Relaxed crystal structures

PtGa2I8 (C2/m), relaxed in rev-vdW-DF2:
{"group": "C2/m", "cell": {"a": 13.711, "b": 8.268, "c": 7.605, "beta": 94.38}, "sites": [["Pt", "2a", 0, 0, 0], ["Ga", "4i", 0.2138, 0, 0.3423], ["I", "4i", 0.1587, 0, 0.654], ["I", "4i", 0.3958, 0, 0.3146], ["I", "8j", 0.1179, 0.2245, 0.1419]]}

Cs2PtI6 (Fm-3m), relaxed in rev-vdW-DF2:
{"group": "Fm-3m", "cell": {"a": 11.328}, "sites": [["Pt", "4a", 0, 0, 0], ["Cs", "8c", 0.25, 0.25, 0.25], ["I", "24e", 0.2391, 0, 0]]}

Ca3PtI4 (P-3m1), relaxed in rev-vdW-DF2:
{"group": "P-3m1", "cell": {"a": 4.331, "c": 17.406}, "sites": [["Pt", "1a", 0, 0, 0], ["Ca", "2d", "1/3", "2/3", 0.0924], ["Ca", "1b", 0, 0, 0.5], ["I", "2d", "2/3", "1/3", 0.1972], ["I", "2d", "1/3", "2/3", 0.3946]]}

Ba3PtI4 (P-3m1), relaxed in rev-vdW-DF2:
{"group": "P-3m1", "cell": {"a": 4.856, "c": 17.664}, "sites": [["Pt", "1a", 0, 0, 0], ["Ba", "2d", "1/3", "2/3", 0.0966], ["Ba", "1b", 0, 0, 0.5], ["I", "2d", "2/3", "1/3", 0.2058], ["I", "2d", "1/3", "2/3", 0.39]]}

BaI2 (P-3m1), relaxed in rev-vdW-DF2:
{"group": "P-3m1", "cell": {"a": 5.092, "c": 6.791}, "sites": [["Ba", "1a", 0, 0, 0], ["I", "2d", "1/3", "2/3", 0.2647]]}

GaI (Cmcm), relaxed in r2SCAN:
{"group": "Cmcm", "cell": {"a": 4.651, "b": 12.41, "c": 4.642}, "sites": [["Ga", "4c", 0, 0.3863, 0.25], ["I", "4c", 0, 0.1442, 0.25]]}

La3GaI4 (Immm), relaxed in rev-vdW-DF2:
{"group": "Immm", "cell": {"a": 4.298, "b": 22.293, "c": 6.388}, "sites": [["Ga", "2a", 0, 0, 0], ["La", "2c", 0.5, 0.5, 0], ["La", "4h", 0, 0.5995, 0.5], ["I", "4g", 0, 0.6123, 0], ["I", "4g", 0, 0.2043, 0]]}

InGaI2 (Pmma), relaxed in rev-vdW-DF2:
{"group": "Pmma", "cell": {"a": 4.741, "b": 4.674, "c": 12.533}, "sites": [["In", "2e", 0.25, 0, 0.3969], ["I", "2e", 0.25, 0, 0.1374], ["Ga", "2f", 0.25, 0.5, 0.8975], ["I", "2f", 0.25, 0.5, 0.6518]]}

Ga2ZrI6 (P-31m), relaxed in rev-vdW-DF2:
{"group": "P-31m", "cell": {"a": 7.543, "c": 7.078}, "sites": [["Zr", "1a", 0, 0, 0], ["Ga", "2d", "1/3", "2/3", 0.5], ["I", "6k", 0.3149, 0, 0.2269]]}

InGaI2 (Pmma), relaxed in r2SCAN:
{"group": "Pmma", "cell": {"a": 4.736, "b": 4.761, "c": 12.644}, "sites": [["In", "2e", 0.25, 0, 0.3944], ["I", "2e", 0.25, 0, 0.1404], ["Ga", "2f", 0.25, 0.5, 0.891], ["I", "2f", 0.25, 0.5, 0.6524]]}
